Relaxed structures from a DFT study of interstitial H in amorphous InGaZnO4 of low density (4.75 g/cm³)

They can include metastable forms and reference structures, such as a clean host or a free molecule. Learned potentials proposed many of the starting structures, and made any amorphous part.

A periodic cell (Ga24HIn24O96Zn24, charge +1), relaxed in HSE06:
169
Lattice="13.7055 0 0 0 13.7055 0 0 0 13.7055" pbc="T T T"
O 2.202 12.68 0.023
In 7.028 1.56 0.057
Zn 12.085 11.4 0.051
Zn 1.093 10.899 0.278
O 13.097 1.011 0.367
O 7.696 8.248 0.444
Ga 3.163 8.283 0.41
Ga 7.442 6.402 0.488
O 10.3 11.508 0.716
O 11.699 6.426 0.802
Ga 10.187 7.517 0.78
O 4.916 7.982 0.763
In 3.991 11.458 0.814
O 8.57 0.483 0.911
Zn 3.73 2.039 0.998
In 10.247 4.368 1.046
O 6.177 5.21 1.014
In 0.012 6.933 1.082
O 5.881 10.654 1.059
O 5.564 2.293 1.244
O 9.088 6.058 1.177
O 2.529 9.931 1.152
O 2.115 7.077 1.274
In 1.021 0.147 1.372
O 13.502 12.024 1.38
Zn 12.207 1.945 1.729
Ga 6.405 8.983 1.677
O 8.672 3.082 1.819
Zn 4.949 6.465 2.023
O 2.232 1.707 2.068
Zn 6.707 3.675 2.124
O 10.543 8.695 2.086
O 11.78 3.723 2.188
O 13.471 8.664 2.248
In 9.708 10.577 2.39
Ga 9.127 1.412 2.487
O 7.814 9.813 2.666
O 3.893 12.356 2.676
O 10.857 0.939 2.796
O 0.504 5.695 2.768
Zn 1.567 9.138 2.871
O 3.763 5.349 3.007
Ga 2.226 6.303 3.034
O 6.069 7.722 3.076
Ga 11.978 8.732 3.312
In 13.276 11.791 3.437
O 13.288 1.903 3.547
O 1.188 13.378 3.474
In 13.258 4.107 3.64
O 11.589 10.571 3.639
Ga 2.483 12.078 3.829
O 6.358 3.878 3.946
O 2.499 7.873 3.94
O 1.283 10.729 3.911
In 1.701 1.661 4.074
O 8.369 1.149 4.164
O 9.075 11.539 4.201
Zn 5.091 12.784 4.185
Ga 11.883 0.983 4.372
Ga 7.583 10.346 4.369
Zn 4.84 4.852 4.521
O 1.335 3.613 4.689
O 12.269 12.963 4.804
O 5.732 0.803 4.891
Ga 5.961 7.864 4.9
O 11.779 7.993 4.904
O 6.523 11.747 4.908
Zn 10.794 11.737 5.121
In 7.167 2.589 5.212
O 12.096 4.875 5.16
O 3.372 12.519 5.336
In 8.009 13.159 5.295
O 7.307 9.01 5.548
O 5.735 6.247 5.733
O 4.661 8.91 5.685
O 2.864 1.79 5.924
O 11.363 1.786 5.925
In 10.658 3.753 6.031
In 12.83 6.704 5.957
In 2.717 8.29 6.013
O 3.823 4.474 6.152
O 1.142 6.89 6.173
Ga 4.616 1.195 6.267
Ga 2.251 3.593 6.276
O 8.677 3.344 6.446
O 9.825 12.688 6.523
Zn 5.98 9.918 6.786
Ga 3.086 11.624 6.91
O 5.904 2.447 6.997
O 2.087 10.023 7.026
Ga 4.607 5.857 7.12
Zn 10.829 0.505 7.336
O 7.309 13.427 7.327
O 4.741 11.194 7.502
O 4.504 0.129 7.739
O 3.353 7.027 7.714
O 1.361 4.094 7.78
O 10.65 4.782 7.83
O 13 6.484 8.029
Zn 8.765 12.008 7.976
Zn 7.616 1.426 8.115
In 1.409 6.186 8.144
O 7.208 10.826 8.128
Ga 5.891 12.443 8.128
O 2.027 12.414 8.242
O 9.531 1.525 8.425
Zn 9.288 3.561 8.437
Ga 5.382 3.156 8.629
O 5.145 4.972 8.678
In 2.771 0.633 8.78
O 0.843 1.309 8.914
Zn 0.28 3.092 9.045
Ga 11.851 5.491 9.011
In 1.65 10.445 9.044
O 11.669 13.481 9.06
O 3.883 2.417 9.403
Zn 13.649 13.441 9.548
O 6.842 2.49 9.583
O 9.262 11.708 9.801
O 12.615 4.079 9.929
Zn 7.828 10.229 9.861
O 13.465 11.44 9.912
O 3.471 10.46 10.028
O 5.98 12.673 9.975
Zn 10.275 0.893 10.097
O 1.995 6.009 10.151
O 8.836 8.569 10.236
O 0.811 8.89 10.199
In 11.263 11.73 10.154
O 9.409 3.65 10.332
In 3.941 5.505 10.317
O 11.328 6.621 10.427
O 11.553 9.715 10.722
O 3.237 0.04 10.803
O 5.025 7.212 10.812
Ga 10.521 8.233 10.776
Zn 4.233 12.077 10.758
Ga 8.049 2.699 11.008
Zn 11.191 3.423 11.147
Ga 13.357 9.943 11.096
O 8.554 0.849 11.242
Ga 7.049 13.446 11.204
In 4.418 9.208 11.315
In 4.324 2.008 11.411
H 5.734 6.892 11.406
Zn 1.398 7.398 11.403
O 6.566 9.622 11.419
O 11.405 1.572 11.493
O 0.412 0.08 11.571
O 4.597 4.089 11.671
In 7.89 8.103 12.006
O 5.875 0.817 12.186
O 11.369 12.684 12.244
Ga 2.104 0.163 12.252
O 2.842 8.348 12.343
Ga 12.55 0.528 12.379
In 11.878 6.09 12.389
O 7.093 6.249 12.355
O 7.707 12.242 12.439
O 4.495 11.18 12.499
O 7.463 3.228 12.635
O 10.085 7.784 12.617
Zn 6.069 4.588 12.746
O 0.038 6.853 12.68
O 11.022 4.307 12.84
O 2.941 1.674 12.94
O 13.407 10.322 12.858
Zn 6.435 10.911 12.939
In 9.464 12.928 13.194

A periodic cell (Ga24HIn24O96Zn24, charge -1), relaxed in r2SCAN:
169
Lattice="13.7055 0 0 0 13.7055 0 0 0 13.7055" pbc="T T T"
Zn 12.083 11.445 0.016
In 6.827 1.407 0.138
O 7.514 8.197 0.178
Zn 1.077 10.907 0.22
O 13.141 1.044 0.336
H 3.676 4.207 0.441
Ga 7.615 6.36 0.384
Ga 3.131 8.3 0.395
O 4.864 7.92 0.701
O 10.314 11.59 0.693
In 3.974 11.488 0.79
Zn 3.575 2.712 0.917
Ga 10.347 7.499 0.853
O 8.55 0.519 0.96
O 6.31 5.215 1.02
O 11.782 6.307 0.959
O 5.842 10.609 1.028
In 10.33 4.409 1.127
In 0.051 6.917 1.133
O 2.499 9.956 1.147
In 1.134 0.217 1.323
O 9.168 6.131 1.287
O 2.129 7.094 1.318
O 13.517 12.073 1.326
O 5.532 2.227 1.421
Ga 6.391 8.905 1.552
Zn 12.266 1.916 1.744
Zn 4.98 6.375 1.925
O 8.774 3.171 1.969
O 2.298 1.777 2.061
Zn 6.744 3.628 2.113
O 10.583 8.709 2.148
O 11.87 3.686 2.233
O 13.481 8.713 2.226
In 9.717 10.597 2.33
Ga 9.16 1.451 2.505
O 7.831 9.764 2.551
O 3.892 12.329 2.687
O 10.894 0.925 2.8
O 0.538 5.761 2.9
Zn 1.569 9.185 2.853
O 6.056 7.702 3.006
O 3.807 5.409 3.087
Ga 2.276 6.357 3.093
Ga 12.032 8.79 3.349
In 13.265 11.868 3.384
O 1.222 13.396 3.437
O 13.338 1.894 3.594
O 11.582 10.626 3.627
In 13.33 4.098 3.678
Ga 2.471 12.062 3.831
O 1.234 10.746 3.928
O 6.395 3.885 3.956
O 2.5 7.957 3.96
In 1.786 1.669 4.065
O 9.028 11.574 4.126
O 8.432 1.172 4.207
Ga 7.561 10.335 4.247
Zn 5.067 12.78 4.184
Ga 11.901 1.008 4.393
Zn 4.89 4.854 4.545
O 1.407 3.611 4.735
Ga 5.96 7.871 4.822
O 12.272 12.983 4.828
O 5.809 0.742 4.948
O 6.479 11.689 4.887
O 11.894 8.068 4.96
Zn 10.754 11.786 5.063
In 7.232 2.624 5.241
O 12.145 4.889 5.189
O 3.366 12.514 5.338
In 7.93 13.166 5.282
O 7.33 9.008 5.455
O 4.686 8.942 5.632
O 5.775 6.277 5.722
O 2.925 1.777 5.983
O 11.365 1.793 5.955
In 12.927 6.704 5.961
In 2.756 8.309 6.032
In 10.697 3.78 6.073
O 3.893 4.464 6.205
O 1.247 6.822 6.191
Ga 4.685 1.187 6.318
Ga 2.311 3.589 6.331
O 8.703 3.429 6.484
O 9.793 12.675 6.498
Zn 6.016 9.945 6.703
Ga 3.072 11.631 6.927
O 2.057 10.029 7.026
O 5.962 2.439 7.052
Ga 4.671 5.886 7.131
Zn 10.787 0.49 7.322
O 7.291 13.393 7.351
O 4.721 11.138 7.508
O 4.502 0.072 7.747
O 3.431 7.067 7.743
O 1.387 4.086 7.821
O 10.672 4.766 7.9
Zn 8.745 11.987 7.958
O 13.057 6.479 8.051
O 7.21 10.78 8.102
Ga 5.878 12.387 8.139
Zn 7.561 1.386 8.176
In 1.483 6.183 8.201
O 1.936 12.461 8.171
O 9.486 1.502 8.409
Zn 9.276 3.541 8.465
In 2.727 0.672 8.712
Ga 5.397 3.202 8.685
O 5.265 5.034 8.683
O 0.776 1.332 8.896
In 1.517 10.489 9.022
O 11.624 13.485 9.045
Zn 0.251 3.121 9.078
Ga 11.857 5.553 9.056
O 3.86 2.429 9.335
Zn 13.602 13.444 9.526
O 6.823 2.45 9.65
O 9.183 11.712 9.805
Zn 7.8 10.228 9.9
O 13.379 11.412 9.883
O 12.636 4.138 9.99
O 3.317 10.602 10.019
O 5.978 12.638 9.974
Zn 10.26 0.94 10.093
O 2.121 6.062 10.19
O 0.725 8.856 10.166
In 11.194 11.734 10.164
O 9.391 3.57 10.364
In 4.143 5.723 10.369
O 11.255 6.649 10.436
O 8.652 8.488 10.388
O 3.193 0.082 10.733
O 11.419 9.696 10.71
O 5.152 7.429 10.84
Zn 4.211 12.153 10.766
Ga 10.339 8.21 10.948
Ga 8.015 2.67 11.105
Ga 13.237 9.875 11.07
Zn 11.18 3.47 11.177
In 4.281 9.297 11.241
Ga 7.021 13.43 11.216
O 8.569 0.797 11.272
O 6.436 9.777 11.301
In 4.25 2.059 11.399
Zn 1.376 7.4 11.399
O 0.378 0.027 11.524
O 11.426 1.607 11.464
O 4.763 4.099 11.503
In 7.095 7.801 11.637
Ga 2.076 0.18 12.201
O 5.778 0.767 12.15
O 11.351 12.717 12.215
O 7.415 5.902 12.309
O 2.736 8.437 12.342
Ga 12.552 0.544 12.363
In 11.899 6.122 12.412
O 4.454 11.23 12.478
O 7.642 12.285 12.527
O 0.076 6.848 12.713
O 7.416 3.08 12.75
Zn 6.055 4.52 12.829
O 10.486 7.767 12.751
O 13.366 10.331 12.82
O 2.836 1.705 12.894
O 11.026 4.326 12.874
Zn 6.418 10.867 12.918
In 9.438 13.024 13.173
O 2.196 12.666 13.669

A periodic cell (Ga24HIn24O96Zn24, charge -1), relaxed in HSE06:
169
Lattice="13.7055 0 0 0 13.7055 0 0 0 13.7055" pbc="T T T"
Zn 12.079 11.442 0.028
In 6.84 1.425 0.121
O 7.501 8.197 0.175
Zn 1.076 10.937 0.214
O 13.134 1.041 0.352
H 3.712 4.208 0.416
Ga 7.623 6.368 0.379
Ga 3.133 8.305 0.391
O 4.859 7.939 0.721
O 10.303 11.556 0.714
In 3.976 11.475 0.793
O 8.549 0.522 0.943
Zn 3.578 2.711 0.924
Ga 10.369 7.498 0.862
O 6.325 5.228 1.022
O 11.797 6.313 0.962
O 5.842 10.614 1.029
In 10.336 4.413 1.128
In 0.063 6.898 1.138
O 2.494 9.961 1.129
In 1.128 0.222 1.325
O 9.183 6.131 1.262
O 2.129 7.118 1.327
O 13.51 12.079 1.335
O 5.557 2.219 1.414
Ga 6.395 8.913 1.555
Zn 12.267 1.931 1.761
O 8.789 3.163 1.947
Zn 4.998 6.388 1.928
O 2.287 1.777 2.058
Zn 6.75 3.634 2.112
O 11.866 3.705 2.241
O 10.583 8.69 2.176
O 13.476 8.668 2.257
In 9.729 10.571 2.357
Ga 9.155 1.449 2.499
O 7.834 9.776 2.55
O 3.883 12.336 2.669
O 10.887 0.942 2.808
O 0.567 5.719 2.863
Zn 1.566 9.18 2.853
O 6.063 7.721 3.018
O 3.82 5.43 3.09
Ga 2.283 6.359 3.087
Ga 12.033 8.775 3.375
In 13.269 11.87 3.385
O 1.217 13.413 3.431
O 13.325 1.911 3.603
O 11.605 10.615 3.632
In 13.312 4.118 3.69
Ga 2.469 12.082 3.817
O 1.24 10.765 3.898
In 1.767 1.69 4.05
O 6.411 3.877 3.959
O 2.474 7.946 3.977
O 9.052 11.542 4.144
O 8.412 1.155 4.194
Ga 7.56 10.335 4.246
Zn 5.069 12.799 4.166
Ga 11.898 1.012 4.396
Zn 4.909 4.855 4.54
O 1.377 3.611 4.739
Ga 5.964 7.865 4.832
O 6.501 11.72 4.835
O 12.271 12.985 4.811
O 5.796 0.76 4.942
O 11.876 8.068 4.99
Zn 10.773 11.767 5.08
In 7.225 2.61 5.236
O 12.13 4.901 5.201
O 3.365 12.503 5.325
In 7.951 13.154 5.275
O 7.319 9.02 5.458
O 5.791 6.271 5.729
O 4.682 8.906 5.659
O 2.925 1.792 5.934
O 11.362 1.802 5.953
In 12.888 6.714 6.008
In 2.741 8.306 6.038
In 10.69 3.783 6.078
O 3.88 4.475 6.181
O 1.199 6.867 6.221
Ga 4.67 1.194 6.304
Ga 2.309 3.59 6.312
O 8.704 3.414 6.462
O 9.793 12.673 6.499
Zn 6.005 9.912 6.735
Ga 3.075 11.63 6.916
O 5.949 2.439 7.042
O 2.065 10.029 7.031
Ga 4.666 5.879 7.119
Zn 10.779 0.496 7.327
O 7.291 13.386 7.336
O 4.729 11.155 7.485
O 4.488 0.081 7.732
O 3.415 7.05 7.717
O 1.4 4.089 7.809
O 10.66 4.776 7.894
Zn 8.74 11.967 7.951
O 13.049 6.461 8.076
O 7.201 10.772 8.113
Ga 5.876 12.395 8.133
Zn 7.566 1.384 8.16
In 1.479 6.176 8.193
O 1.955 12.447 8.175
O 9.488 1.515 8.407
Zn 9.273 3.552 8.472
In 2.74 0.646 8.741
Ga 5.394 3.195 8.68
O 5.234 5.022 8.673
O 0.802 1.324 8.904
In 1.532 10.488 9.022
Zn 0.272 3.119 9.068
Ga 11.845 5.537 9.07
O 11.613 13.481 9.063
O 3.88 2.4 9.354
Zn 13.587 13.459 9.538
O 6.848 2.486 9.615
O 9.211 11.676 9.786
Zn 7.815 10.208 9.898
O 13.379 11.413 9.877
O 12.629 4.114 9.975
O 3.331 10.582 10.013
O 5.97 12.656 9.967
Zn 10.249 0.945 10.101
O 2.135 6.07 10.17
O 0.739 8.877 10.178
In 11.201 11.729 10.17
O 9.402 3.567 10.373
In 4.146 5.726 10.363
O 8.662 8.47 10.404
O 11.259 6.638 10.455
O 3.183 0.062 10.748
O 11.428 9.693 10.706
O 5.162 7.426 10.813
Zn 4.211 12.139 10.773
Ga 10.352 8.207 10.957
Ga 8.013 2.675 11.087
Ga 13.242 9.889 11.066
O 8.541 0.807 11.241
Zn 11.188 3.465 11.2
In 4.29 9.284 11.231
Ga 7.005 13.445 11.215
O 6.435 9.763 11.304
In 4.238 2.077 11.413
Zn 1.381 7.394 11.398
O 0.358 0.035 11.539
O 11.417 1.6 11.479
O 4.751 4.111 11.5
In 7.092 7.794 11.626
O 5.774 0.79 12.149
Ga 2.06 0.19 12.2
O 11.323 12.719 12.238
O 7.408 5.914 12.309
O 2.772 8.405 12.334
Ga 12.535 0.545 12.383
In 11.908 6.132 12.427
O 4.446 11.215 12.487
O 7.637 12.293 12.514
O 7.405 3.084 12.726
O 0.088 6.826 12.725
Zn 6.051 4.529 12.828
O 10.515 7.783 12.763
O 13.368 10.348 12.813
O 2.815 1.72 12.873
O 11.05 4.341 12.889
Zn 6.414 10.865 12.914
In 9.422 12.977 13.208
O 2.189 12.688 13.674

A periodic cell (Ga24HIn24O96Zn24, charge -1), relaxed in r2SCAN:
169
Lattice="13.7055 0 0 0 13.7055 0 0 0 13.7055" pbc="T T T"
O 2.185 12.702 0.015
In 6.574 0.923 0.103
O 7.504 8.161 0.14
Zn 1.002 10.998 0.222
Ga 7.595 6.33 0.321
O 13.43 1.064 0.392
Ga 3.122 8.403 0.397
O 10.11 11.315 0.477
H 5.302 13.296 0.532
O 4.835 7.896 0.688
In 4.052 11.669 0.702
O 8.584 0.504 0.873
Ga 10.28 7.525 0.852
O 5.792 10.533 0.887
O 6.289 5.195 0.986
O 11.746 6.368 0.992
In 1.798 0.829 1.136
In 0.026 6.955 1.132
O 2.511 10.056 1.107
O 13.199 11.884 1.087
In 10.468 4.468 1.2
O 9.143 6.099 1.235
O 2.104 7.154 1.284
Ga 6.366 8.896 1.501
O 6.01 2.114 1.621
Zn 12.41 1.847 1.769
Zn 4.975 6.384 1.909
Zn 7.043 3.696 1.971
O 8.948 3.251 2.104
O 12.052 3.667 2.165
O 10.521 8.68 2.193
O 13.465 8.727 2.224
In 9.693 10.584 2.305
Ga 9.138 1.434 2.397
O 7.756 9.834 2.516
O 2.831 1.948 2.592
O 3.906 12.338 2.685
O 10.89 0.951 2.768
Zn 1.549 9.312 2.804
Zn 4.697 2.159 2.936
O 0.497 5.807 2.927
O 3.732 5.455 3.021
O 6.059 7.691 2.994
Ga 2.223 6.452 3.06
In 13.196 12.026 3.09
O 1.208 13.55 3.052
Ga 12.024 8.825 3.341
O 11.584 10.659 3.55
O 13.311 1.928 3.694
O 5.996 3.705 3.746
Ga 2.379 12.202 3.66
In 13.274 4.155 3.764
O 1.132 10.91 3.789
O 2.429 8.041 3.945
O 8.247 1.12 4.043
Ga 7.488 10.421 4.201
O 9.082 11.516 4.157
Zn 4.98 12.839 4.224
In 1.642 1.613 4.281
Ga 11.852 1.009 4.384
Zn 4.764 4.957 4.534
O 5.283 1.082 4.641
O 12.325 12.994 4.729
O 1.305 3.636 4.826
Ga 5.928 7.885 4.805
O 6.525 11.902 4.791
O 11.847 8.096 4.953
In 7.06 2.601 5.058
Zn 10.876 11.719 5.057
O 3.149 12.727 5.247
In 8.168 13.146 5.239
O 11.984 4.848 5.272
O 7.257 9.091 5.406
O 5.737 6.268 5.711
O 4.652 8.908 5.657
O 11.325 1.753 5.963
In 12.811 6.7 5.981
In 2.692 8.335 6.017
O 2.694 1.834 6.243
In 10.547 3.678 6.194
O 3.779 4.534 6.184
Ga 4.516 1.368 6.289
O 1.13 6.914 6.255
O 8.554 3.104 6.381
Ga 2.185 3.702 6.415
O 9.921 12.659 6.507
Zn 5.963 9.966 6.689
Ga 3.008 11.746 6.812
O 5.847 2.55 6.932
O 2.048 10.118 6.925
Ga 4.609 5.903 7.149
O 4.739 11.341 7.223
O 7.376 13.574 7.216
Zn 10.88 0.486 7.393
O 4.51 0.187 7.666
O 3.369 7.102 7.73
Zn 7.849 1.681 7.839
O 1.308 4.19 7.919
O 10.443 4.818 7.939
Zn 8.765 12.03 7.931
O 7.199 10.87 7.995
Ga 5.906 12.542 7.958
O 12.932 6.45 8.063
O 1.939 12.526 8.143
In 1.391 6.299 8.269
O 9.723 1.676 8.471
In 2.718 0.751 8.659
Ga 5.469 3.196 8.671
O 5.193 5.031 8.699
Zn 9.353 3.612 8.895
In 1.538 10.496 8.935
O 0.765 1.357 8.985
Zn 0.201 3.134 9.104
Ga 11.746 5.529 9.072
O 11.648 13.467 9.089
O 3.933 2.443 9.375
O 7.096 2.691 9.456
Zn 13.624 13.404 9.525
Zn 7.758 10.233 9.808
O 3.385 10.574 9.836
O 13.387 11.339 9.77
O 9.184 11.676 9.765
O 5.988 12.616 9.81
O 12.503 4.077 9.958
O 0.769 8.787 10.033
Zn 10.369 0.965 10.179
O 2.091 6.061 10.224
In 11.202 11.699 10.16
O 8.617 8.48 10.342
In 4.108 5.695 10.419
O 11.179 6.629 10.453
O 11.425 9.651 10.639
Zn 4.228 12.155 10.611
O 3.159 0.079 10.689
O 9.443 3.509 10.746
O 5.121 7.423 10.823
Ga 10.294 8.218 10.932
Ga 13.269 9.799 10.953
Ga 7.012 13.448 11.032
O 8.595 0.735 11.14
Ga 7.968 2.558 11.205
In 4.252 9.317 11.194
O 6.431 9.784 11.225
Zn 11.297 3.361 11.373
Zn 1.379 7.422 11.429
In 4.085 2.07 11.467
O 0.322 13.51 11.511
In 7.06 7.797 11.602
O 11.51 1.5 11.652
O 4.574 4.111 11.707
O 5.78 0.904 11.819
Ga 2.017 13.697 12.121
O 7.387 5.862 12.248
O 11.337 12.627 12.208
O 2.737 8.464 12.329
O 4.398 11.238 12.336
In 11.873 6.169 12.419
Ga 12.636 0.391 12.532
O 7.503 12.435 12.51
O 0.062 6.846 12.714
O 10.463 7.81 12.75
O 13.412 10.199 12.704
Zn 6.138 4.398 12.769
Zn 6.369 10.911 12.815
O 2.596 1.57 12.934
O 7.296 2.845 12.856
O 11.18 4.339 12.97
In 9.413 12.965 13.113
Zn 11.923 11.108 13.56

A periodic cell (Ga24HIn24O96Zn24, charge -1), relaxed in HSE06:
169
Lattice="13.7055 0 0 0 13.7055 0 0 0 13.7055" pbc="T T T"
O 2.199 12.727 0.013
In 6.57 0.959 0.11
O 7.49 8.166 0.131
Zn 1.012 11.023 0.227
Ga 7.606 6.345 0.312
O 13.418 1.075 0.394
Ga 3.124 8.409 0.396
O 10.13 11.32 0.534
H 5.391 13.272 0.553
O 4.833 7.919 0.708
In 4.063 11.656 0.704
O 8.573 0.512 0.866
Ga 10.309 7.521 0.86
O 5.807 10.544 0.9
O 6.305 5.219 0.985
O 11.763 6.365 0.992
In 1.785 0.838 1.123
In 0.038 6.945 1.138
O 2.515 10.06 1.099
O 13.214 11.889 1.119
In 10.463 4.47 1.187
O 9.159 6.104 1.213
O 2.105 7.176 1.296
Ga 6.371 8.902 1.505
O 5.944 2.185 1.557
Zn 12.403 1.867 1.778
Zn 4.988 6.4 1.91
Zn 7.033 3.713 1.981
O 8.94 3.245 2.073
O 12.018 3.682 2.186
O 10.532 8.664 2.212
O 13.465 8.69 2.26
In 9.705 10.555 2.336
Ga 9.135 1.439 2.396
O 7.77 9.829 2.526
O 2.808 1.963 2.558
O 3.894 12.363 2.658
O 10.88 0.965 2.773
Zn 1.549 9.305 2.814
Zn 4.686 2.147 2.922
O 0.52 5.771 2.891
O 3.747 5.475 3.026
O 6.063 7.708 3.007
Ga 2.228 6.448 3.057
In 13.201 12.018 3.111
O 1.207 13.573 3.062
Ga 12.026 8.81 3.369
O 11.599 10.645 3.568
Ga 2.379 12.227 3.65
O 13.292 1.949 3.693
O 6.015 3.694 3.756
In 13.243 4.183 3.768
O 1.146 10.925 3.77
O 8.232 1.11 4.036
O 2.408 8.025 3.966
In 1.622 1.659 4.239
Ga 7.495 10.411 4.208
O 9.093 11.497 4.171
Zn 4.985 12.823 4.204
Ga 11.848 1.018 4.383
Zn 4.786 4.956 4.529
O 5.273 1.078 4.616
O 12.314 13.001 4.715
O 1.266 3.657 4.82
Ga 5.933 7.879 4.819
O 6.543 11.906 4.758
O 11.831 8.089 4.981
In 7.053 2.586 5.065
Zn 10.885 11.709 5.072
O 3.175 12.683 5.237
In 8.172 13.136 5.225
O 11.969 4.862 5.286
O 7.25 9.092 5.415
O 5.752 6.26 5.72
O 4.648 8.874 5.684
O 11.321 1.765 5.958
In 12.78 6.71 6.026
In 2.68 8.329 6.026
O 2.69 1.847 6.16
In 10.543 3.681 6.207
O 3.769 4.542 6.161
Ga 4.493 1.356 6.259
O 1.088 6.952 6.284
O 8.553 3.103 6.362
Ga 2.183 3.7 6.385
O 9.911 12.665 6.5
Zn 5.954 9.938 6.718
Ga 3.018 11.731 6.809
O 5.824 2.534 6.913
O 2.057 10.107 6.941
Ga 4.605 5.894 7.138
O 4.748 11.339 7.224
O 7.366 13.563 7.195
Zn 10.872 0.493 7.394
O 4.489 0.183 7.639
O 3.354 7.08 7.707
Zn 7.855 1.657 7.831
O 1.325 4.183 7.9
O 10.434 4.813 7.948
Zn 8.766 11.996 7.915
O 7.193 10.859 8.011
Ga 5.904 12.542 7.957
O 12.929 6.427 8.085
O 1.96 12.507 8.144
In 1.392 6.279 8.259
O 9.721 1.691 8.46
In 2.739 0.714 8.693
Ga 5.466 3.184 8.653
O 5.163 5.013 8.69
Zn 9.291 3.63 8.884
In 1.547 10.496 8.942
O 0.799 1.348 8.984
Zn 0.226 3.131 9.098
Ga 11.738 5.511 9.088
O 11.637 13.466 9.099
O 3.964 2.404 9.393
O 7.116 2.733 9.419
Zn 13.609 13.422 9.53
O 9.22 11.637 9.733
Zn 7.78 10.215 9.814
O 13.387 11.347 9.769
O 5.974 12.645 9.803
O 12.511 4.06 9.95
O 3.384 10.559 9.854
O 0.775 8.813 10.054
Zn 10.348 0.972 10.175
O 2.103 6.067 10.205
In 11.209 11.702 10.17
In 4.108 5.691 10.415
O 8.631 8.461 10.358
O 11.192 6.622 10.47
O 11.434 9.656 10.65
Zn 4.233 12.139 10.63
O 3.153 0.058 10.705
O 9.446 3.521 10.736
O 5.127 7.413 10.802
Ga 10.312 8.215 10.942
Ga 13.273 9.823 10.959
Ga 6.995 13.454 11.044
O 8.555 0.755 11.092
Ga 7.975 2.57 11.184
In 4.262 9.302 11.189
O 6.43 9.763 11.224
Zn 11.295 3.369 11.375
Zn 1.386 7.419 11.427
In 4.087 2.076 11.483
O 0.305 13.528 11.521
O 11.497 1.507 11.644
In 7.058 7.786 11.584
O 4.561 4.117 11.707
O 5.751 0.878 11.85
Ga 2 0.009 12.12
O 7.382 5.872 12.247
O 11.309 12.642 12.231
O 2.77 8.436 12.325
In 11.889 6.177 12.43
O 4.408 11.218 12.351
Ga 12.618 0.412 12.532
O 7.55 12.39 12.456
O 0.073 6.837 12.726
O 13.419 10.234 12.703
O 7.269 2.846 12.814
Zn 6.127 4.411 12.778
O 10.493 7.819 12.761
Zn 6.38 10.899 12.818
O 2.578 1.59 12.917
O 11.193 4.354 12.972
In 9.4 12.923 13.163
Zn 11.939 11.136 13.583
